Relaxed structures: amorphous Si50B35P15 oxide

A learned potential made each cell by melting and quenching, and DFT then relaxed it at 0 K.

A cell of the glass, with its volume free (B13O68P5Si18), relaxed in r2SCAN+rVV10:
104
Lattice="11.2065 0 0 0 11.2065 0 0 0 11.2065" pbc="T T T"
Si 8.833 8.512 0.059
O 2.441 0.339 0.208
O 5.223 6.178 0.329
O 5.738 3.61 0.374
Si 6.387 5.104 0.398
B 9.926 6.064 0.359
B 4.456 7.275 0.637
B 2.171 8.099 0.696
O 3.1 7.113 0.805
O 7.609 7.97 0.931
O 9.823 9.472 0.961
O 1.721 2.73 1.103
O 5.044 8.428 1.14
O 7.081 1.603 1.356
O 2.143 9.181 1.539
Si 1.914 10.753 1.507
O 0.298 11.177 1.526
Si 5.823 2.589 1.617
O 10.426 6.075 1.6
O 7.179 5.247 1.833
Si 6.464 8.664 1.847
O 4.521 1.672 1.907
O 6.837 10.249 1.855
P 10.251 10.469 2.043
O 9.157 0.326 2.182
Si 7.518 0.415 2.343
Si 1.588 3.256 2.633
B 10.642 6.944 2.644
O 1.699 4.856 2.73
O 2.586 0.131 2.839
O 6.058 3.477 2.968
B 6.829 4.612 3.006
O 0.728 6.974 3.139
Si 3.626 1.304 3.218
O 9.642 7.638 3.197
O 0.132 2.814 3.268
O 6.477 8.074 3.34
O 10.6 9.828 3.349
O 2.735 2.61 3.578
B 1.232 5.802 3.599
O 7.096 0.756 3.85
O 8.955 2.888 4.083
O 7.207 5.13 4.213
B 9.816 8.726 4.151
O 4.518 0.813 4.443
P 10.343 2.66 4.459
O 8.548 9.3 4.493
Si 7.062 8.714 4.723
Si 5.977 0.319 4.94
O 1.176 5.553 4.955
O 10.667 1.257 5.069
O 6.046 9.939 5.105
O 10.711 8.4 5.223
B 7.185 4.573 5.44
O 10.812 3.605 5.624
O 6.287 3.671 5.924
O 6.974 7.612 5.891
B 0.422 9.141 5.855
O 1.732 8.698 6.029
Si 0.355 4.93 6.167
O 8.179 4.984 6.335
O 6.213 1.057 6.351
O 0.137 10.363 6.416
Si 10.809 0.628 6.585
O 10.382 5.909 6.795
Si 6.354 2.495 7.043
O 2.908 6.643 7.245
B 7.218 7.929 7.242
O 9.338 0.652 7.292
Si 2.533 8.226 7.328
O 1.307 4.575 7.404
P 8.96 5.741 7.384
O 0.559 1.518 7.489
O 7.633 9.289 7.491
O 3.979 9.003 7.573
O 7.831 2.547 7.744
O 8.364 7.057 7.771
O 2.755 2.129 7.96
O 6.025 7.567 8.092
O 5.3 2.685 8.236
Si 2.366 5.491 8.248
B 1.484 1.865 8.413
P 8.637 1.421 8.474
O 1.553 8.429 8.614
O 9.104 4.884 8.652
P 4.959 8.488 8.715
O 3.543 4.537 8.764
O 7.523 0.397 8.895
Si 3.845 2.949 8.853
Si 7.349 9.992 8.893
O 5.745 9.757 9.223
O 1.582 6.2 9.484
O 9.467 1.918 9.554
B 1.474 7.555 9.674
O 1.179 1.956 9.754
O 4.158 7.867 9.784
B 8.668 4.958 9.987
O 8.319 9.406 10.044
O 7.363 5.178 10.288
O 3.637 2.456 10.388
O 9.678 7.22 10.82
O 1.229 8.082 10.911
Si 2.236 1.9 10.996
O 9.624 4.882 10.955

A cell of the glass, with its volume free (B12O67P6Si17), relaxed in r2SCAN+rVV10:
102
Lattice="11.1497 0 0 0 11.1497 0 0 0 11.1497" pbc="T T T"
O 3.99 7.658 0.148
O 4.843 10.252 0.145
O 6.245 1.607 0.201
O 11.052 2.837 0.268
O 7.558 10.816 0.303
B 7.611 1.091 0.436
O 0.24 8.594 0.351
B 0.59 7.327 0.658
Si 10.084 9.479 0.714
B 0.79 0.238 0.984
Si 4.324 8.994 1.028
O 10.675 10.931 1.132
B 0.146 3.71 1.301
Si 8.858 4.714 1.323
O 8.792 6.301 1.499
O 1.351 4.259 1.652
O 3.056 9.601 1.845
O 7.928 1.458 1.935
O 0.476 6.846 1.924
O 1.591 0.566 2.026
O 10.204 4.161 2.033
O 9.253 8.852 1.959
O 7.608 3.988 2.123
O 5.454 8.601 2.106
O 4.222 0.834 2.463
Si 1.357 5.633 2.564
Si 2.927 11.03 2.631
O 2.826 6.344 2.663
Si 8.873 7.457 2.654
P 7.366 2.587 2.758
O 5.854 2.572 2.936
O 7.416 7.412 3.318
B 3.854 5.791 3.365
Si 5.876 7.8 3.427
B 4.871 1.599 3.47
O 3.644 4.49 3.702
O 4.994 6.471 3.664
O 9.894 7.184 3.878
O 0.683 5.363 4.02
O 8.076 2.544 4.15
O 2.797 10.682 4.21
O 5.7 0.652 4.353
O 4.004 2.289 4.397
B 4.128 3.63 4.627
O 9.191 4.83 4.561
Si 10.427 5.866 4.625
O 0.271 1.267 4.72
O 5.813 8.762 4.745
Si 8.592 3.574 5.356
O 8.387 9.221 5.536
B 2.836 11.011 5.498
O 4.727 4.137 5.747
P 5.445 0.615 5.844
O 10.584 10.26 5.759
P 0.316 0.435 5.909
Si 6.794 9.181 5.935
O 4.012 0.156 6.21
O 7.294 3.942 6.235
O 10.637 6.161 6.218
O 9.72 3.029 6.337
O 1.271 7.994 6.305
O 1.734 11.039 6.299
O 6.387 10.705 6.409
O 5.755 1.877 6.636
P 9.429 9.664 6.644
Si 5.826 3.541 6.76
P 0.138 7.368 6.964
O 6.646 8.268 7.233
O 10.023 8.322 7.196
O 10.993 1.026 7.26
O 1.067 3.34 7.374
Si 10.769 2.649 7.51
O 8.859 10.506 7.675
O 3.341 3.635 8.274
O 5.615 4.056 8.269
O 0.307 6.816 8.394
O 4.595 9.462 8.381
B 1.931 3.523 8.529
Si 5.986 8.622 8.67
B 4.247 10.692 8.806
O 10.063 2.864 8.938
B 4.377 4.255 8.889
O 2.891 11.022 9.028
O 2.839 6.904 9.053
O 5.188 0.463 9.185
O 1.77 2.156 9.327
O 1.435 4.57 9.343
O 5.528 7.207 9.266
Si 1.437 6.151 9.371
O 6.993 9.362 9.646
P 2.388 0.992 10.007
O 4.323 5.074 10.023
Si 4.172 6.704 9.966
Si 9.658 2.851 10.493
O 9.179 9.404 10.524
B 7.906 9.908 10.507
O 1.294 0.278 10.819
Si 5.1 0.648 10.819
O 8.641 1.664 10.779
O 3.578 1.383 10.923
O 8.923 4.27 10.924
O 1.033 6.463 10.882

A cell of the glass, with its volume free (B13O66P5Si17), relaxed in r2SCAN+rVV10:
101
Lattice="11.2087 0 0 0 11.2087 0 0 0 11.2087" pbc="T T T"
O 1.442 9.902 0.025
O 8.41 3.723 0.191
Si 6.631 9.194 0.251
O 7.903 8.2 0.369
O 5.258 8.352 0.417
B 9.478 4.506 0.693
O 4.281 1.161 0.796
Si 7.168 2.99 0.806
O 6.467 6.062 0.803
O 1.28 5.18 0.999
O 9.167 5.895 0.983
O 3.777 6.152 1.027
O 7.541 1.347 1.108
O 1.725 7.811 1.102
Si 7.889 6.787 1.218
Si 5.154 6.928 1.226
Si 2.256 6.328 1.542
O 6.66 10.237 1.542
P 6.931 0.401 2.153
O 9.809 3.876 2.184
O 2.305 1.891 2.315
O 6.856 3.582 2.285
Si 4.071 1.673 2.372
O 4.514 3.249 2.596
O 5.719 1.005 2.785
O 5.329 7.275 2.81
O 7.719 7.278 2.786
B 5.701 3.777 2.988
O 2.154 6.179 3.158
O 7.961 0.114 3.279
B 6.527 7.621 3.359
B 2.348 1.448 3.585
P 10.201 4.251 3.564
O 0.539 4.45 3.694
O 3.611 1.022 3.888
B 1.116 5.732 3.881
O 9.589 5.594 4.086
O 5.832 4.507 4.151
O 4.094 9.303 4.398
O 6.552 8.424 4.481
O 1.361 1.524 4.591
O 9.742 3.181 4.57
O 0.448 6.571 4.746
Si 7.577 0.137 4.89
B 10.301 6.484 4.907
P 5.38 9.329 5.066
O 6.079 10.746 5.078
B 6.232 3.941 5.324
O 7.74 1.655 5.352
O 3.049 4.689 5.626
O 8.605 10.444 5.735
Si 8.628 2.94 5.81
O 7.51 4.114 5.789
O 9.634 7.197 5.824
O 5.333 3.146 6.017
P 1.623 1.398 6.103
O 2.956 2.075 6.499
Si 3.827 3.479 6.455
O 1.737 11.124 6.474
O 5.385 8.934 6.575
O 0.447 2.024 6.781
O 4.222 6.881 6.784
O 11.142 9.191 6.757
Si 3.187 5.668 6.993
O 9.406 2.766 7.161
Si 10.062 8.023 7.156
B 4.648 8.056 7.356
Si 1.201 9.885 7.438
Si 8.428 10.316 7.351
O 1.761 6.142 7.506
O 8.741 8.772 7.717
O 3.842 4.385 7.827
O 2.372 8.88 7.778
O 6.949 10.859 7.763
O 10.94 4.488 7.907
O 9.474 0.066 8.123
Si 10.912 2.858 8.102
O 10.671 7.061 8.282
Si 0.482 5.804 8.437
O 4.469 8.39 8.659
O 1.275 2.869 8.931
O 0.788 10.593 8.887
B 9.209 1.106 9.003
B 3.184 8.854 9.008
Si 6.694 0.225 9.261
O 10.212 1.968 9.291
O 5.332 1.037 9.504
O 3.195 10.378 9.508
O 7.97 1.19 9.596
B 2.106 2.273 9.765
O 3.374 2.7 10.037
O 0.996 5.712 9.954
P 1.829 10.805 10.034
O 2.582 8.119 10.102
O 6.721 10.111 10.18
O 1.743 1.044 10.455
Si 4.686 1.984 10.666
O 5.857 3.033 11.073
O 10.593 4.38 11.06
B 0.527 5.077 11.07
B 1.945 8.553 11.197

A cell of the glass, with its volume free (B11O63P5Si17), relaxed in r2SCAN+rVV10:
96
Lattice="11.041 0 0 0 11.041 0 0 0 11.041" pbc="T T T"
Si 10.947 6.944 0.107
O 0.545 8.435 0.287
Si 8.211 1.419 0.431
B 5.077 10.752 0.373
O 9.666 2.138 0.542
O 9.418 6.834 0.475
Si 7.886 7.259 0.7
O 7.079 2.5 0.772
Si 1.184 4.336 0.839
O 6.159 10.082 0.751
O 3.873 10.315 0.823
P 3.788 3.08 0.915
O 0.696 5.865 1.019
Si 2.583 0.172 1.071
O 2.811 4.224 1.133
O 3.012 1.754 1.215
B 10.663 2.038 1.438
O 7.124 6.008 1.385
O 8.297 0.16 1.459
O 0.518 3.058 1.536
O 4.992 3.347 1.727
O 7.977 8.55 1.652
Si 7.313 9.992 1.879
B 6.493 2.894 2.001
O 10.805 0.926 2.245
B 7.482 5.272 2.489
O 2.064 10.795 2.535
O 7.141 3.989 2.67
O 6.342 1.767 2.877
O 1.934 8.088 3.024
O 4.426 8.428 2.961
O 1.242 4.884 3.237
Si 0.608 11.028 3.22
O 8.297 5.891 3.445
B 0.587 8.289 3.382
O 0.002 9.508 3.408
O 6.825 10.075 3.416
O 10.955 7.13 3.687
P 3.198 8.727 3.661
P 0.561 5.74 4.189
Si 6.066 1.752 4.438
O 0.873 0.704 4.641
B 6.718 9.509 4.654
O 4.84 0.766 4.785
O 5.626 3.265 4.924
O 10.367 5.068 4.865
Si 8.773 5.522 4.934
O 2.91 9.418 4.915
O 5.875 5.794 5.167
O 7.761 8.833 5.214
O 7.341 1.322 5.337
O 1.571 6.228 5.278
O 9.654 0.999 5.406
O 7.868 4.272 5.538
O 5.624 9.663 5.466
P 6.277 4.472 5.633
B 4.831 10.748 5.663
P 0.082 0.823 5.99
O 8.791 6.673 6.05
B 8.48 1.325 6.063
O 0.111 10.385 6.486
Si 8.113 8.041 6.58
Si 1.543 6.683 6.837
O 0.562 1.834 6.904
O 4.223 10.948 6.889
O 0.446 7.851 6.969
O 5.953 4.15 7.124
O 8.534 1.565 7.401
O 2.945 7.291 7.376
O 9.18 8.931 7.422
Si 10.762 9.187 7.503
O 6.946 7.69 7.633
O 1.213 5.313 7.66
B 4.824 0.68 7.812
O 6.189 0.706 7.967
B 6.526 4.259 8.382
O 4.058 1.497 8.617
Si 7.417 1.582 8.577
O 6.986 3.113 8.948
O 6.565 5.443 9.028
Si 6.415 7.065 9.021
Si 3.312 7.445 8.966
O 0.165 9.62 8.993
O 4.884 7.538 9.195
Si 1.289 5.399 9.275
O 0.119 6.5 9.604
O 2.579 8.755 9.601
O 2.716 6.102 9.675
O 8.021 0.942 9.923
B 4.436 1.738 9.88
O 1.096 4.111 10.23
Si 1.218 9.41 10.195
O 7.229 7.602 10.304
O 4.085 2.972 10.429
O 5.126 0.83 10.62
O 1.53 10.846 10.934

A cell of the glass, with its volume free (B13O68P5Si18), relaxed in r2SCAN+rVV10:
104
Lattice="11.5477 0 0 0 11.5477 0 0 0 11.5477" pbc="T T T"
O 6.25 2.063 0.315
B 8.009 9.724 0.269
O 1.349 11.513 0.339
O 8.685 2.454 0.429
P 0.248 2.913 0.415
O 10.017 6.648 0.474
O 11.01 4.26 0.569
Si 11.396 5.85 0.642
O 8.808 8.673 0.671
O 4.473 3.552 0.788
O 3.863 0.411 0.943
O 1.608 2.938 0.941
O 10.85 1.907 1.184
O 7.688 10.633 1.249
B 9.485 1.76 1.33
B 1.027 11.307 1.653
O 11.382 10.733 1.949
O 0.536 6.229 2.058
O 8.963 1.029 2.332
Si 4.177 3.532 2.361
Si 3.435 0.625 2.514
O 10.938 8.228 2.635
O 1.927 0.03 2.662
Si 8.237 11.156 2.689
O 3.461 2.197 2.871
O 3.407 4.858 2.895
B 0.374 7.311 2.874
Si 10.859 9.774 3.133
O 5.636 3.586 3.187
O 9.332 10.195 3.414
O 4.433 11.417 3.497
O 7.038 11.319 3.756
O 1.254 7.496 3.916
O 5.529 9.192 4.293
Si 3.52 5.41 4.414
O 0.3 9.87 4.438
Si 5.63 10.838 4.4
O 11.389 4.312 4.547
O 4.132 6.882 4.458
P 5.644 3.417 4.748
O 2.988 9.222 4.809
B 0.924 4.769 4.854
Si 1.433 8.8 4.899
Si 4.357 8.38 5.055
O 5.524 2.053 5.228
O 6.942 4.151 5.195
O 4.5 4.384 5.246
O 2.1 5.246 5.201
O 8.95 5.447 6.022
O 5.414 11.092 5.988
O 10.809 6.906 6.33
Si 7.45 5.033 6.447
O 1.258 8.474 6.472
O 4.717 8.205 6.633
O 6.557 6.349 6.684
B 9.662 6.324 6.763
O 7.168 0.966 7.292
O 9.423 1.496 7.342
Si 0.017 7.951 7.344
Si 5.696 0.296 7.394
B 8.424 0.592 7.584
Si 5.736 7.4 7.602
B 10.714 1.286 7.708
O 10.57 9.192 7.683
O 0.049 2.293 7.78
O 7.385 4.136 7.825
O 4.511 1.319 7.859
O 11.154 0.009 8.04
O 9.209 6.733 7.986
O 8.77 10.84 8.008
O 6.751 8.379 8.41
P 10.195 10.42 8.576
O 5.789 10.774 8.614
O 4.888 6.597 8.711
O 0.539 7.224 8.669
O 2.372 2.637 8.862
O 0.545 4.583 8.873
Si 0.803 3.003 9
O 2.747 5.74 9.056
Si 3.652 1.709 9.175
O 9.536 3.791 9.166
P 8.155 4.232 9.185
B 3.679 6.685 9.319
B 8.765 6.727 9.253
Si 1.179 5.949 9.425
Si 6.358 9.56 9.491
O 7.928 5.7 9.699
O 3.135 0.364 9.921
O 10.302 10.219 10.009
O 7.83 0.993 10.09
O 9.141 7.678 10.102
O 4.602 2.514 10.209
O 7.243 3.473 10.219
O 3.26 7.672 10.17
O 5.15 9.051 10.428
O 0.183 2.497 10.453
B 3.84 8.818 10.625
O 7.512 9.829 10.56
P 7.54 2.096 10.987
O 0.896 6.136 11.001
O 3.05 9.683 11.31
Si 2.87 11.287 11.373
B 5.052 2.691 11.459
B 9.331 7.68 11.457
